Relaxed structures from a DFT study of the In vacancy at the perfect screw dislocation in InP (F-43m)

They can include metastable forms and reference structures, such as a clean host or a free molecule. Learned potentials proposed many of the starting structures, and made any amorphous part.

The defect in the dipole's cell (In287P288, charge -2, net moment 1 μB), relaxed in r2SCAN:
575
Lattice="22.1075 -20.4519 2.0873 21.4886 20.4519 -2.0897 0 0 16.707" pbc="T T T"
In 31.333 10.663 -1.038
P 14.394 9.733 -0.797
P 28.919 9.838 -0.8
In 14.39 7.173 -0.702
P 26.544 6.425 -0.567
P 21.658 9.806 -0.566
In 16.803 10.6 -0.639
In 24.072 10.671 -0.607
P 16.795 13.157 -0.615
In 26.472 14.095 -0.639
P 19.265 6.38 -0.532
In 21.676 7.248 -0.503
P 24.055 13.23 -0.546
In 19.202 14.027 -0.52
In 19.306 3.826 -0.359
P 19.169 16.58 -0.365
P 24.264 3.026 -0.255
In 26.724 3.876 -0.293
In 21.57 17.458 -0.336
In 17.104 0.408 -0.042
In 42.323 0.413 0.022
In 24.275 0.472 0.013
P 21.464 20.003 -0.035
P 29.132 -0.327 0.085
In 5.98 0.491 0.096
P 26.763 -3.778 0.424
In 14.703 -3.064 0.414
In 31.627 0.509 0.434
P 5.907 3.038 0.409
In 37.385 3.747 0.399
In 29.159 -2.847 0.509
P 35.015 2.83 0.582
In 8.313 3.879 0.677
In 12.293 -6.545 0.824
P 12.351 -4.027 0.766
P 8.319 6.444 0.779
P 31.617 -7.2 0.86
In 32.584 7.284 0.909
P 10.746 9.793 1.014
P 32.567 9.835 1.013
In 10.744 7.224 1.125
P 9.843 -7.233 1.179
In 34.005 -6.316 1.209
P 30.187 6.439 1.224
In 13.164 10.62 1.241
P 33.931 -3.717 1.288
In 27.721 10.667 1.332
P 13.241 2.898 1.372
In 30.674 3.912 1.419
P 15.623 6.344 1.42
P 27.707 13.239 1.414
P 11.148 -0.607 1.524
In 18.033 7.207 1.537
In 25.314 7.275 1.513
P 18.022 9.767 1.465
P 25.294 9.834 1.471
In 20.433 10.634 1.522
In 15.57 14.026 1.452
P 4.946 -3.795 1.638
In 36.37 -2.985 1.624
In 7.346 -2.875 1.561
In 15.64 3.782 1.587
P 22.899 6.409 1.591
P 20.418 13.191 1.566
In 22.828 14.059 1.562
P 22.789 16.613 1.731
P 20.538 2.977 1.757
P 28.098 3.097 1.797
In 22.947 3.851 1.765
P 36.124 -0.45 1.992
In 13.465 0.383 1.982
P 18.234 -0.458 2.103
P 7.212 -0.352 2.144
In 2.356 0.446 2.078
In 20.622 0.43 2.07
In 38.581 0.386 2.086
In 27.891 0.546 2.091
P 25.489 -0.36 2.153
P 20.782 -17.488 2.395
In 23.187 -16.608 2.404
P 23.143 -3.808 2.413
In 18.295 -3.007 2.388
P 15.9 -3.887 2.522
In 25.55 -2.911 2.473
P 38.595 2.929 2.479
In 4.707 3.872 2.515
P 23.175 -14.049 2.557
In 18.325 -13.257 2.59
In 25.582 -13.176 2.64
In 20.74 -9.815 2.612
P 20.744 -7.253 2.564
In 23.15 -6.368 2.576
In 33.384 3.756 2.56
P 15.924 -14.135 2.691
P 18.334 -10.693 2.663
P 25.585 -10.612 2.671
P 27.993 -7.167 2.728
In 15.904 -6.439 2.661
P 30.381 -3.736 2.72
In 11.046 -2.997 2.734
In 27.991 -9.729 2.815
P 9.555 3.153 2.817
In 13.503 -9.837 2.874
P 13.501 -7.287 2.922
In 30.412 -6.317 2.908
P 33.789 6.33 2.913
In 9.46 0.61 3.033
In 31.333 10.661 3.151
P 35.267 -7.269 3.273
In 8.632 -6.327 3.319
P 11.985 6.361 3.26
In 32.708 -2.906 3.443
In 11.997 3.787 3.384
In 28.979 7.181 3.368
P 14.382 9.776 3.369
P 28.934 9.769 3.388
P 8.661 -3.754 3.521
In 14.396 7.209 3.472
In 16.798 10.618 3.534
In 26.472 14.083 3.531
P 19.256 6.364 3.643
P 26.529 6.424 3.595
P 21.653 9.796 3.61
In 24.067 10.661 3.57
P 16.784 13.179 3.552
P 24.055 13.22 3.631
P 37.651 -3.87 3.667
P 16.879 2.929 3.723
In 26.607 3.869 3.743
In 21.665 7.237 3.666
In 19.196 14.039 3.656
In 3.707 -2.96 3.773
In 40.055 -3.007 3.815
In 19.288 3.805 3.813
P 19.16 16.595 3.808
In 21.567 17.469 3.843
P 24.179 3.014 3.864
P 39.946 -0.46 4.085
P 3.528 -0.423 4.148
In 16.93 0.387 4.127
P 30.95 0.923 4.131
P 21.453 20.016 4.139
P 14.512 -0.49 4.192
P 21.821 -0.435 4.179
In 5.905 0.449 4.238
In 42.347 0.414 4.15
In 24.197 0.468 4.168
In 34.99 0.486 4.184
P 29.112 -0.307 4.282
P 24.41 -17.456 4.472
In 19.524 -16.658 4.504
P 19.504 -3.867 4.489
In 21.901 -2.983 4.472
In 19.519 -6.423 4.646
P 26.772 -3.745 4.623
In 14.636 -3.034 4.582
P 5.942 3.016 4.582
In 37.254 3.784 4.556
P 19.541 -14.096 4.666
P 26.798 -14.02 4.734
In 21.949 -13.217 4.651
P 21.956 -10.654 4.703
In 24.366 -9.773 4.747
P 17.117 -7.298 4.737
P 24.37 -7.208 4.685
P 34.762 3.001 4.651
In 14.694 -13.282 4.806
In 17.114 -9.855 4.763
In 26.78 -6.319 4.789
In 29.199 -2.896 4.778
In 29.204 -13.157 4.927
P 14.713 -10.724 4.918
P 29.206 -10.599 4.92
P 12.202 -3.779 4.911
P 32.581 -0.406 4.85
In 8.331 3.962 4.893
P 31.626 -7.228 5.037
In 12.232 -6.366 4.992
P 8.315 6.5 4.968
In 32.519 7.129 5.031
In 31.631 -9.793 5.151
P 32.526 9.715 5.183
P 10.749 9.796 5.195
In 34.057 -6.467 5.349
P 30.18 6.053 5.338
In 10.757 7.228 5.303
P 9.834 -7.221 5.367
P 34.085 -3.917 5.389
In 13.165 10.625 5.438
In 27.709 10.662 5.48
P 13.232 2.841 5.558
In 30.124 3.321 5.621
P 15.618 6.327 5.587
P 18.018 9.765 5.633
P 25.287 9.817 5.644
P 27.692 13.226 5.588
In 15.568 14.025 5.634
In 7.371 -2.919 5.724
In 18.026 7.202 5.71
In 25.296 7.255 5.682
In 20.43 10.634 5.695
P 20.419 13.195 5.736
In 22.832 14.067 5.734
P 4.957 -3.812 5.81
In 36.46 -3.003 5.759
In 15.623 3.757 5.767
P 22.882 6.402 5.766
In 9.499 0.523 5.937
P 27.639 2.937 5.903
P 20.522 2.968 5.93
In 22.93 3.847 5.931
P 22.804 16.624 5.9
P 36.419 -0.457 6.084
P 18.199 -0.476 6.22
In 20.583 0.418 6.222
In 38.795 0.415 6.212
P 25.316 -0.452 6.304
P 7.139 -0.409 6.278
In 13.315 0.315 6.322
In 2.366 0.443 6.284
In 27.686 0.412 6.28
In 18.257 -3.023 6.548
P 20.776 -17.492 6.555
In 23.183 -16.617 6.573
P 23.09 -3.852 6.595
P 38.584 2.947 6.586
P 23.173 -14.058 6.73
P 20.72 -7.273 6.745
P 15.863 -3.91 6.663
In 25.488 -2.979 6.672
In 4.714 3.861 6.665
In 18.309 -13.263 6.77
In 25.582 -13.186 6.819
P 18.318 -10.701 6.845
P 25.577 -10.626 6.848
In 20.726 -9.831 6.791
In 15.873 -6.466 6.821
In 23.125 -6.403 6.757
P 15.895 -14.115 6.882
P 27.98 -7.208 6.905
P 30.41 -3.823 6.923
P 9.545 2.963 6.943
In 13.453 -9.887 7.01
In 27.988 -9.769 6.991
P 13.462 -7.323 7.022
In 33.727 3.795 6.981
In 30.4 -6.383 7.091
In 11.059 -3.05 7.149
P 32.875 -0.589 7.093
P 33.748 6.356 7.117
In 31.318 10.616 7.305
In 32.834 -3.117 7.438
P 11.972 6.327 7.435
In 28.961 7.128 7.415
P 35.26 -7.262 7.496
In 8.614 -6.34 7.51
P 11.18 -0.538 7.492
In 11.944 3.746 7.525
P 14.39 9.733 7.537
P 28.921 9.722 7.505
In 14.389 7.17 7.642
P 8.627 -3.782 7.736
In 16.797 10.603 7.709
In 24.066 10.667 7.739
P 16.787 13.164 7.725
In 26.471 14.095 7.704
P 31.389 2.965 7.751
P 19.257 6.373 7.821
P 26.516 6.392 7.756
In 21.666 7.242 7.849
P 21.651 9.801 7.787
P 24.052 13.228 7.808
In 19.196 14.032 7.829
P 37.648 -3.869 7.86
In 3.727 -2.946 7.944
P 16.892 2.929 7.905
In 40.053 -3.007 7.998
In 19.289 3.816 7.992
In 26.504 3.847 8.006
P 19.169 16.588 7.98
In 21.573 17.464 8.012
P 24.1 2.986 8.061
In 35.124 0.371 8.151
P 39.953 -0.461 8.299
P 3.63 -0.404 8.325
In 17.065 0.389 8.318
In 42.347 0.418 8.34
P 21.472 20.012 8.299
P 14.728 -0.526 8.36
P 21.751 -0.445 8.365
P 28.891 -0.432 8.383
In 24.138 0.442 8.365
In 6.049 0.48 8.457
P 24.411 -17.457 8.644
In 19.519 -16.642 8.65
P 19.464 -3.869 8.663
In 21.864 -2.992 8.651
In 31.228 0.545 8.671
P 19.542 -14.09 8.838
In 21.951 -13.223 8.824
In 19.493 -6.425 8.822
P 26.734 -3.819 8.794
In 14.668 -3.061 8.766
P 5.923 3.024 8.76
In 37.407 3.756 8.765
P 26.802 -14.029 8.911
P 21.948 -10.665 8.878
In 17.092 -9.853 8.94
In 24.357 -9.795 8.927
P 17.087 -7.293 8.915
P 24.349 -7.239 8.862
In 29.143 -2.935 8.924
P 35.008 2.854 8.936
In 14.675 -13.259 8.999
In 26.758 -6.37 8.97
In 8.346 3.813 9.023
In 29.208 -13.162 9.137
P 14.677 -10.696 9.096
P 29.208 -10.604 9.111
P 12.316 -4.017 9.134
P 8.33 6.392 9.136
P 31.628 -7.235 9.227
In 12.275 -6.533 9.17
In 31.636 -9.801 9.339
In 32.556 7.229 9.264
P 10.745 9.765 9.375
P 32.549 9.791 9.371
P 9.835 -7.272 9.531
In 10.747 7.197 9.478
In 34.034 -6.397 9.562
P 34.022 -3.82 9.624
P 30.116 6.495 9.587
In 13.169 10.581 9.596
In 27.718 10.638 9.626
P 13.23 2.869 9.727
P 27.701 13.211 9.743
In 30.12 3.976 9.756
P 15.616 6.335 9.772
P 18.014 9.764 9.817
P 25.289 9.817 9.811
In 15.57 14.007 9.809
In 7.364 -2.874 9.932
In 15.625 3.766 9.942
P 22.89 6.397 9.943
In 18.027 7.201 9.892
In 25.307 7.259 9.853
In 20.426 10.631 9.876
P 20.406 13.191 9.92
In 22.818 14.059 9.913
P 4.955 -3.795 9.994
In 36.443 -3.022 9.96
P 11.095 -0.668 10.003
P 20.501 2.962 10.122
P 27.751 3.003 10.07
In 22.901 3.841 10.139
P 22.776 16.614 10.088
P 36.284 -0.481 10.289
In 13.399 0.335 10.343
In 2.374 0.445 10.417
In 27.711 0.441 10.449
In 38.708 0.39 10.402
P 18.197 -0.467 10.476
P 7.25 -0.353 10.542
P 25.334 -0.423 10.481
In 20.588 0.417 10.457
P 20.772 -17.485 10.71
In 23.184 -16.611 10.741
In 18.269 -3.016 10.748
P 23.093 -3.842 10.761
In 25.495 -2.96 10.833
P 38.655 2.928 10.812
P 23.172 -14.054 10.906
In 18.317 -13.26 10.945
P 20.718 -7.27 10.913
In 23.123 -6.395 10.928
P 15.873 -3.891 10.878
In 4.715 3.863 10.861
P 15.909 -14.132 11.044
In 25.582 -13.189 10.991
P 18.318 -10.7 11.012
P 25.581 -10.627 11.025
In 20.725 -9.828 10.963
In 15.883 -6.443 11.018
P 27.993 -7.195 11.085
P 30.449 -3.777 11.078
In 33.795 3.776 11.148
In 13.48 -9.851 11.231
In 27.989 -9.752 11.17
In 11.049 -2.975 11.166
P 9.55 3.099 11.204
P 13.48 -7.299 11.271
In 30.413 -6.342 11.268
P 33.788 6.345 11.292
In 9.514 0.558 11.539
In 31.281 0.591 11.52
In 31.338 10.667 11.501
P 35.278 -7.318 11.641
P 11.983 6.342 11.623
In 8.624 -6.348 11.664
In 11.985 3.764 11.733
In 28.911 7.303 11.723
P 14.377 9.763 11.738
P 28.912 9.855 11.73
In 32.861 -3.048 11.775
P 31.381 3.123 11.772
In 14.392 7.196 11.829
P 8.655 -3.785 11.892
P 26.511 6.428 11.949
In 16.793 10.612 11.892
In 24.07 10.651 11.918
P 16.775 13.172 11.919
In 26.467 14.069 11.865
P 37.667 -3.892 12.033
P 19.257 6.359 12.001
In 21.671 7.228 12.029
P 21.653 9.789 11.962
P 24.05 13.211 11.978
In 19.186 14.038 12.015
In 3.698 -2.961 12.122
P 16.874 2.924 12.089
In 26.54 3.873 12.147
In 40.064 -3.012 12.172
P 24.14 2.998 12.24
In 19.289 3.799 12.194
P 19.143 16.594 12.18
In 21.549 17.469 12.203
P 39.978 -0.466 12.447
P 3.513 -0.424 12.507
P 29.063 -0.346 12.509
In 16.905 0.383 12.508
In 35.299 0.375 12.54
In 42.37 0.416 12.499
P 21.427 20.016 12.511
P 14.474 -0.488 12.59
P 21.835 -0.436 12.552
In 5.894 0.444 12.596
In 24.224 0.454 12.58
P 24.414 -17.457 12.811
In 19.57 -16.649 12.84
P 19.499 -3.869 12.842
In 21.895 -2.984 12.832
P 33.01 -0.685 12.841
P 5.932 3.013 12.944
P 19.549 -14.09 13.014
In 21.955 -13.214 13.001
P 24.356 -7.22 13.032
In 19.516 -6.423 13
P 26.753 -3.781 12.954
In 14.641 -3.028 12.953
In 37.439 3.78 12.96
P 26.798 -14.03 13.085
P 21.952 -10.654 13.052
In 17.115 -9.854 13.118
In 24.361 -9.78 13.098
P 17.114 -7.298 13.089
In 26.764 -6.337 13.136
In 29.162 -2.875 13.051
P 35.056 2.885 13.136
In 14.712 -13.278 13.175
In 8.322 3.959 13.25
In 29.209 -13.182 13.272
P 14.713 -10.723 13.273
P 29.203 -10.624 13.273
P 12.219 -3.812 13.302
P 8.31 6.496 13.327
P 31.624 -7.253 13.399
In 12.239 -6.388 13.358
In 32.567 7.218 13.441
In 31.622 -9.81 13.506
P 32.558 9.785 13.543
P 10.745 9.793 13.554
P 9.835 -7.221 13.717
In 34.072 -6.555 13.74
In 10.751 7.227 13.656
P 34.124 -4.049 13.79
P 30.144 6.439 13.766
In 13.164 10.607 13.817
P 13.214 2.832 13.938
In 30.167 3.881 13.926
P 15.613 6.321 13.948
In 27.696 10.693 13.85
P 27.683 13.249 13.94
P 18.019 9.76 13.989
P 25.288 9.82 14.002
In 20.432 10.63 14.048
In 15.562 14.013 14.011
In 36.463 -3.051 14.138
In 7.354 -2.936 14.064
In 15.615 3.751 14.129
P 22.899 6.4 14.131
In 18.024 7.197 14.066
In 25.311 7.258 14.056
P 20.418 13.19 14.09
In 22.832 14.06 14.085
P 4.942 -3.824 14.158
P 27.772 3.039 14.239
P 20.563 2.977 14.308
In 22.986 3.847 14.344
P 22.793 16.617 14.254
In 9.428 0.562 14.441
P 18.233 -0.466 14.579
P 36.51 -0.531 14.566
In 2.338 0.446 14.639
In 20.623 0.426 14.599
In 38.843 0.387 14.607
In 27.946 0.507 14.635
P 7.087 -0.429 14.661
P 25.508 -0.377 14.667
In 13.342 0.336 14.759
P 20.801 -17.488 14.902
In 23.201 -16.611 14.918
P 23.13 -3.817 14.943
In 18.285 -3.012 14.911
P 15.892 -3.901 15.021
In 25.532 -2.92 15.004
P 38.687 2.924 14.994
In 4.702 3.874 15.019
P 23.18 -14.052 15.081
In 18.337 -13.245 15.125
In 20.741 -9.812 15.144
P 20.739 -7.253 15.096
In 23.145 -6.373 15.106
P 32.867 -0.56 15.09
P 15.934 -14.112 15.237
In 25.586 -13.177 15.167
P 18.336 -10.685 15.197
P 25.579 -10.618 15.198
P 27.984 -7.199 15.248
In 15.898 -6.454 15.181
P 30.406 -3.78 15.224
In 27.99 -9.757 15.335
P 9.527 3.006 15.337
In 33.756 3.755 15.322
In 13.49 -9.862 15.376
P 13.491 -7.308 15.385
In 30.395 -6.332 15.423
In 11.046 -3.122 15.507
P 33.785 6.344 15.474
In 32.842 -3.02 15.722
P 11.969 6.343 15.794
P 35.259 -7.288 15.902
In 8.611 -6.347 15.856
P 31.409 2.901 15.868
In 11.937 3.771 15.895
In 28.949 7.28 15.89
P 11.147 -0.601 15.962
P 8.61 -3.79 16.083
P 37.625 -3.888 16.265
In 3.714 -2.953 16.293
P 16.905 2.941 16.26
In 40.025 -3.013 16.378
In 34.937 0.332 16.505
P 14.77 -0.527 16.729
P 39.933 -0.472 16.728
P 3.583 -0.411 16.683
P 21.86 -0.41 16.719
P 24.403 -17.453 17.003
In 19.584 -16.637 17.024
P 19.51 -3.849 17.018
In 21.913 -2.961 17.005
P 19.564 -14.081 17.194
In 21.967 -13.208 17.177
P 21.962 -10.649 17.231
P 24.366 -7.213 17.212
In 19.522 -6.407 17.177
P 26.798 -14.016 17.264
In 17.115 -9.843 17.297
In 24.368 -9.772 17.277
P 17.116 -7.283 17.27
In 26.774 -6.333 17.307
In 14.698 -13.26 17.354
In 29.198 -13.134 17.481
P 14.704 -10.692 17.453
P 29.206 -10.578 17.46
In 31.634 -9.769 17.685
